Relaxed crystal structures

CaMgRh2O5 (P63/mmc), relaxed in r2SCAN:
{"group": "P6_3/mmc", "cell": {"a": 3.248, "c": 21.981}, "sites": [["Ca", "2a", 0, 0, 0], ["Mg", "2b", 0, 0, 0.25], ["Rh", "4f", "1/3", "2/3", 0.6101], ["O", "2c", "1/3", "2/3", 0.25], ["O", "4e", 0, 0, 0.1489], ["O", "4f", "1/3", "2/3", 0.0621]]}

CaMgRh2O5 (Cmcm), relaxed in r2SCAN:
{"group": "Cmcm", "cell": {"a": 3.102, "b": 9.79, "c": 12.611}, "sites": [["Ca", "4c", 0, 0.5159, 0.25], ["Mg", "4a", 0, 0, 0], ["Rh", "8f", 0, 0.2719, 0.1058], ["O", "4c", 0, 0.183, 0.25], ["O", "8f", 0, 0.3595, 0.5499], ["O", "8f", 0, 0.1, 0.6369]]}

CaMgRh2O5 (Pbam), relaxed in r2SCAN:
{"group": "Pbam", "cell": {"a": 9.997, "b": 12.606, "c": 3.065}, "sites": [["Ca", "4g", 0.2605, 0.3672, 0], ["Mg", "2a", 0, 0, 0], ["Mg", "2d", 0, 0.5, 0.5], ["Rh", "4g", 0.4823, 0.2067, 0], ["Rh", "4h", 0.2288, 0.117, 0.5], ["O", "4h", 0.8662, 0.0251, 0.5], ["O", "4g", 0.3691, 0.0675, 0], ["O", "4h", 0.3563, 0.2505, 0.5], ["O", "4g", 0.1012, 0.1557, 0], ["O", "4h", 0.0888, 0.3582, 0.5]]}

Mg2Rh2O5 (Pbam), relaxed in r2SCAN:
{"group": "Pbam", "cell": {"a": 9.761, "b": 12.579, "c": 2.922}, "sites": [["Mg", "4g", 0.2668, 0.3696, 0], ["Mg", "2a", 0, 0, 0], ["Mg", "2d", 0, 0.5, 0.5], ["Rh", "4g", 0.4884, 0.2097, 0], ["Rh", "4h", 0.2306, 0.1153, 0.5], ["O", "4h", 0.8578, 0.0328, 0.5], ["O", "4g", 0.3769, 0.0697, 0], ["O", "4h", 0.3493, 0.2555, 0.5], ["O", "4g", 0.0968, 0.1508, 0], ["O", "4h", 0.1065, 0.3597, 0.5]]}

Mg2Rh2O5 (Cmcm), relaxed in r2SCAN:
{"group": "Cmcm", "cell": {"a": 2.979, "b": 9.64, "c": 12.452}, "sites": [["Mg", "4c", 0, 0.5154, 0.25], ["Mg", "4a", 0, 0, 0], ["Rh", "8f", 0, 0.2694, 0.1088], ["O", "4c", 0, 0.1644, 0.25], ["O", "8f", 0, 0.361, 0.5467], ["O", "8f", 0, 0.0934, 0.6441]]}

CaMgRh2O5 (Pnma), relaxed in r2SCAN:
{"group": "Pbnm", "cell": {"a": 9.933, "b": 12.488, "c": 6.197}, "sites": [["Ca", "8d", 0.2587, 0.3683, -0.0023], ["Rh", "4a", 0, 0, 0], ["Mg", "4c", 0.4987, 0.0024, 0.25], ["Rh", "8d", 0.4768, 0.2074, -0.0023], ["Rh", "4c", 0.2284, 0.1163, 0.25], ["Mg", "4c", 0.224, 0.1199, 0.75], ["O", "4c", 0.867, 0.0233, 0.25], ["O", "4c", 0.8717, 0.0235, 0.75], ["O", "8d", 0.3684, 0.0641, 0.0064], ["O", "4c", 0.3518, 0.2508, 0.25], ["O", "4c", 0.3503, 0.2482, 0.75], ["O", "8d", 0.0929, 0.1524, 0.0059], ["O", "4c", 0.0856, 0.3561, 0.25], ["O", "4c", 0.0887, 0.3529, 0.75]]}

CaMgRh2O5 (P2/m), relaxed in r2SCAN:
{"group": "P2/m", "cell": {"a": 10.665, "b": 3.089, "c": 5.804, "beta": 93.91}, "sites": [["Rh", "1a", 0, 0, 0], ["Rh", "1f", 0, 0.5, 0.5], ["Mg", "1e", 0.5, 0.5, 0], ["Mg", "1h", 0.5, 0.5, 0.5], ["Rh", "2m", 0.2962, 0, 0.7223], ["Ca", "2m", 0.2512, 0, 0.2197], ["O", "2m", 0.0975, 0, 0.6845], ["O", "2n", 0.083, 0.5, 0.1876], ["O", "2n", 0.3083, 0.5, 0.9538], ["O", "2n", 0.3093, 0.5, 0.4955], ["O", "2m", 0.4925, 0, 0.7494]]}

CaMgRh2O5 (C2/m), relaxed in r2SCAN:
{"group": "C2/m", "cell": {"a": 11.542, "b": 6.194, "c": 10.771, "beta": 94.17}, "sites": [["Mg", "2a", 0, 0, 0], ["Rh", "2b", 0, 0.5, 0], ["Rh", "4e", 0.25, 0.25, 0], ["Rh", "2c", 0, 0, 0.5], ["Mg", "2d", 0, 0.5, 0.5], ["Mg", "4i", 0.2476, 0, 0.4982], ["Rh", "8j", 0.1133, 0.2526, 0.2942], ["Ca", "8j", 0.8596, 0.25, 0.2444], ["O", "8j", 0.0951, 0.2548, 0.1009], ["O", "4i", 0.8439, 0, 0.0851], ["O", "4i", 0.3435, 0, 0.0821], ["O", "4i", 0.2297, 0, 0.3094], ["O", "4i", 0.7287, 0, 0.3133], ["O", "4i", 1.0002, 0, 0.3096], ["O", "4i", 0.4983, 0, 0.3104], ["O", "8j", 0.1231, 0.2469, 0.4916]]}

CaMgRh2O5 (Pmc21), relaxed in r2SCAN:
{"group": "Pmc2_1", "cell": {"a": 3.098, "b": 12.493, "c": 19.811}, "sites": [["Rh", "2b", 0.5, 0.7522, 0], ["Mg", "2b", 0.5, 0.7479, 0.4965], ["Rh", "2a", 0, 0.8738, 0.1198], ["Rh", "2a", 0, 0.634, 0.8798], ["Mg", "2b", 0.5, 0.9922, 0.2332], ["Rh", "2b", 0.5, 0.514, 0.7602], ["Mg", "2b", 0.5, 0.8714, 0.3683], ["Mg", "2b", 0.5, 0.6296, 0.6241], ["Rh", "2a", 0, 0.0749, 0.3631], ["Rh", "2a", 0, 0.4187, 0.6331], ["Rh", "2a", 0, 0.661, 0.3796], ["Rh", "2a", 0, 0.8347, 0.6145], ["Ca", "2a", 0, -0.0102, 0.502], ["Ca", "2a", 0, 0.5086, 0.4952], ["Ca", "2a", 0, 0.7458, 0.2412], ["Ca", "2a", 0, 0.764, 0.7561], ["O", "2a", 0, 0.0243, 0.1673], ["O", "2a", 0, 0.4827, 0.8262], ["O", "2b", 0.5, 0.1201, 0.3009], ["O", "2b", 0.5, 0.3788, 0.6974], ["O", "2b", 0.5, 0.8484, 0.1849], ["O", "2b", 0.5, 0.6533, 0.8131], ["O", "2b", 0.5, 0.8928, 0.0524], ["O", "2b", 0.5, 0.6123, 0.9458], ["O", "2a", 0, 0.7203, 0.0697], ["O", "2a", 0, 0.783, 0.9291], ["O", "2a", 0, 0.9358, 0.3062], ["O", "2a", 0, 0.5571, 0.6922], ["O", "2b", 0.5, 0.0125, 0.4174], ["O", "2b", 0.5, 0.4828, 0.5804], ["O", "2b", 0.5, 0.7244, 0.3254], ["O", "2b", 0.5, 0.7717, 0.6711], ["O", "2a", 0, 0.8043, 0.4322], ["O", "2a", 0, 0.6854, 0.5628], ["O", "2b", 0.5, 0.6134, 0.4402], ["O", "2b", 0.5, 0.8797, 0.5539]]}

CaMgRh2O5 (P21/m), relaxed in r2SCAN:
{"group": "P2_1/m", "cell": {"a": 9.977, "b": 3.111, "c": 13.48, "beta": 114.15}, "sites": [["Ca", "2e", 0.964, 0.25, 0.1826], ["Ca", "2e", 0.5937, 0.25, 0.4207], ["Mg", "2e", 0.4306, 0.75, 0.1717], ["Mg", "2e", 0.6375, 0.75, 0.0465], ["Rh", "2e", 0.1507, 0.25, 0.0567], ["Rh", "2e", 0.7277, 0.25, 0.2573], ["Rh", "2e", 0.079, 0.75, 0.4399], ["Rh", "2e", 0.2705, 0.25, 0.3398], ["O", "2e", 0.3254, 0.25, 0.2051], ["O", "2e", 0.6284, 0.75, 0.3001], ["O", "2e", 0.5414, 0.25, 0.1047], ["O", "2e", 0.8028, 0.75, 0.1946], ["O", "2e", 0.0385, 0.75, 0.0856], ["O", "2e", 0.7392, 0.25, 0.987], ["O", "2e", 0.9285, 0.25, 0.4061], ["O", "2e", 0.1178, 0.75, 0.301], ["O", "2e", 0.2248, 0.25, 0.4733], ["O", "2e", 0.4114, 0.75, 0.4001]]}

CaMgRh2O5 (P21/m), relaxed in r2SCAN:
{"group": "P2_1/m", "cell": {"a": 9.971, "b": 3.102, "c": 24.693, "beta": 92.29}, "sites": [["Ca", "2e", 0.1047, 0.25, 0.1414], ["Ca", "2e", 0.6137, 0.25, 0.2625], ["Ca", "2e", 0.3518, 0.75, 0.3382], ["Ca", "2e", 0.8636, 0.75, 0.4626], ["Mg", "2e", 0.5738, 0.75, 0.1369], ["Mg", "2e", 0.8495, 0.75, 0.0786], ["Mg", "2e", 0.1109, 0.75, 0.0237], ["Mg", "2e", 0.6195, 0.25, 0.0284], ["Rh", "2e", 0.3523, 0.25, 0.0751], ["Rh", "2e", 0.8279, 0.25, 0.1818], ["Rh", "2e", 0.0876, 0.75, 0.2703], ["Rh", "2e", 0.3297, 0.25, 0.2195], ["Rh", "2e", 0.8692, 0.25, 0.3318], ["Rh", "2e", 0.631, 0.75, 0.3838], ["Rh", "2e", 0.3844, 0.25, 0.4691], ["Rh", "2e", 0.1347, 0.75, 0.4172], ["O", "2e", 0.4468, 0.25, 0.15], ["O", "2e", 0.7052, 0.75, 0.2024], ["O", "2e", 0.7157, 0.25, 0.1057], ["O", "2e", 0.9368, 0.75, 0.1523], ["O", "2e", 0.2295, 0.75, 0.0906], ["O", "2e", 0.9824, 0.25, 0.0506], ["O", "2e", 0.4851, 0.75, 0.0512], ["O", "2e", 0.254, 0.25, -0.0038], ["O", "2e", 0.9525, 0.25, 0.2548], ["O", "2e", 0.1978, 0.75, 0.2007], ["O", "2e", 0.2181, 0.25, 0.2867], ["O", "2e", 0.4426, 0.75, 0.2493], ["O", "2e", 0.0024, 0.75, 0.3459], ["O", "2e", 0.7632, 0.25, 0.4032], ["O", "2e", 0.7388, 0.75, 0.3167], ["O", "2e", 0.5219, 0.25, 0.3521], ["O", "2e", 0.5151, 0.75, 0.4551], ["O", "2e", 0.2631, 0.25, 0.3979], ["O", "2e", 0.2563, 0.75, 0.4843], ["O", "2e", 0.0308, 0.25, 0.4485]]}

CaMgRh2O5 (P21/m), relaxed in r2SCAN:
{"group": "P2_1/m", "cell": {"a": 23.642, "b": 3.095, "c": 10.423, "beta": 89.02}, "sites": [["Ca", "2e", 0.0995, 0.25, 0.6574], ["Ca", "2e", 0.096, 0.75, 0.1577], ["Ca", "2e", 0.2908, 0.75, 0.3407], ["Ca", "2e", 0.2943, 0.25, 0.8254], ["Rh", "2e", 0.0349, 0.75, 0.9029], ["Rh", "2e", 0.0218, 0.75, 0.3811], ["Rh", "2e", 0.1597, 0.25, 0.392], ["Rh", "2e", 0.1731, 0.25, 0.881], ["Rh", "2e", 0.2231, 0.75, 0.5911], ["Rh", "2e", 0.2218, 0.75, 0.1096], ["Rh", "2e", 0.3702, 0.75, 0.5751], ["Rh", "2e", 0.3632, 0.25, 0.0758], ["Mg", "2e", 0.4211, 0.75, 0.8434], ["Mg", "2e", 0.4212, 0.25, 0.3414], ["Mg", "2e", 0.4711, 0.75, 0.1139], ["Mg", "2e", 0.473, 0.25, 0.6129], ["O", "2e", 0.047, 0.25, 0.0306], ["O", "2e", 0.0147, 0.25, 0.7909], ["O", "2e", 0.0325, 0.75, 0.5763], ["O", "2e", 0.0765, 0.25, 0.3261], ["O", "2e", 0.1182, 0.75, 0.8359], ["O", "2e", 0.1434, 0.75, 0.5161], ["O", "2e", 0.2383, 0.25, 0.4641], ["O", "2e", 0.1899, 0.75, 0.2879], ["O", "2e", 0.1973, 0.25, 0.6985], ["O", "2e", 0.1662, 0.25, 0.0784], ["O", "2e", 0.229, 0.75, 0.9136], ["O", "2e", 0.2989, 0.75, 0.6718], ["O", "2e", 0.2808, 0.25, 0.1552], ["O", "2e", 0.3521, 0.25, 0.4534], ["O", "2e", 0.3488, 0.75, 0.9533], ["O", "2e", 0.3975, 0.25, 0.7101], ["O", "2e", 0.3906, 0.75, 0.2082], ["O", "2e", 0.447, 0.25, 0.9831], ["O", "2e", 0.4503, 0.75, 0.4736], ["O", "2e", 0.4986, 0.25, 0.2458]]}

CaMgRh2O5 (C2/m), relaxed in r2SCAN:
{"group": "C2/m", "cell": {"a": 5.374, "b": 15.524, "c": 5.287, "beta": 109.47}, "sites": [["Mg", "2a", 0, 0, 0], ["Rh", "4g", 0, 0.1961, 0], ["Rh", "4g", 0, 0.4021, 0], ["Mg", "2d", 0, 0.5, 0.5], ["Ca", "4h", 0, 0.3048, 0.5], ["O", "4i", 0.2946, 0, 0.7818], ["O", "8j", 0.2673, 0.2031, 0.7954], ["O", "8j", 0.2537, 0.4049, 0.7821]]}

CaMgRh2O5 (Pnnm), relaxed in r2SCAN:
{"group": "Pnnm", "cell": {"a": 9.935, "b": 12.49, "c": 6.193}, "sites": [["Ca", "8h", 0.2587, 0.3683, 0.2498], ["Rh", "4e", 0, 0, 0.2511], ["Mg", "2c", 0, 0.5, 0], ["Mg", "2d", 0, 0.5, 0.5], ["Rh", "8h", 0.477, 0.2075, 0.2518], ["Rh", "4g", 0.2287, 0.1162, 0], ["Mg", "4g", 0.2244, 0.1202, 0.5], ["O", "4g", 0.8705, 0.0231, 0], ["O", "4g", 0.8683, 0.024, 0.5], ["O", "8h", 0.3685, 0.0643, 0.2447], ["O", "4g", 0.3519, 0.2501, 0], ["O", "4g", 0.351, 0.2496, 0.5], ["O", "8h", 0.0934, 0.1523, 0.2451], ["O", "4g", 0.0861, 0.3558, 0], ["O", "4g", 0.0886, 0.3532, 0.5]]}

CaMgRh2O5 (Pmc21), relaxed in r2SCAN:
{"group": "Pmc2_1", "cell": {"a": 3.108, "b": 12.491, "c": 9.917}, "sites": [["Ca", "2a", 0, 0.1142, 0.2587], ["Ca", "2a", 0, 0.3757, 0.7434], ["Rh", "2a", 0, 0.7548, 0.002], ["Mg", "2b", 0.5, 0.7529, 0.49], ["Rh", "2a", 0, 0.9538, 0.4736], ["Rh", "2a", 0, 0.5392, 0.5229], ["Mg", "2b", 0.5, 0.8717, 0.2193], ["Rh", "2b", 0.5, 0.6333, 0.7715], ["O", "2b", 0.5, 0.7747, 0.8695], ["O", "2b", 0.5, 0.7278, 0.1303], ["O", "2a", 0, 0.8072, 0.369], ["O", "2a", 0, 0.678, 0.6372], ["O", "2b", 0.5, 0.9972, 0.35], ["O", "2b", 0.5, 0.4972, 0.6498], ["O", "2a", 0, 0.9062, 0.089], ["O", "2a", 0, 0.6001, 0.9042], ["O", "2b", 0.5, 0.1072, 0.0875], ["O", "2b", 0.5, 0.3975, 0.9158]]}

CaRh2O4 (Pnma), relaxed in r2SCAN:
{"group": "Pnma", "cell": {"a": 10.015, "b": 3.121, "c": 9.77}, "sites": [["Ca", "4c", 0.1325, 0.25, 0.4053], ["Rh", "4c", 0.1128, 0.75, 0.0774], ["Rh", "4c", 0.3572, 0.25, 0.2077], ["O", "4c", 0.9814, 0.25, 0.1131], ["O", "4c", 0.228, 0.75, 0.2565], ["O", "4c", 0.2414, 0.25, 0.0388], ["O", "4c", 0.4637, 0.75, 0.1293]]}
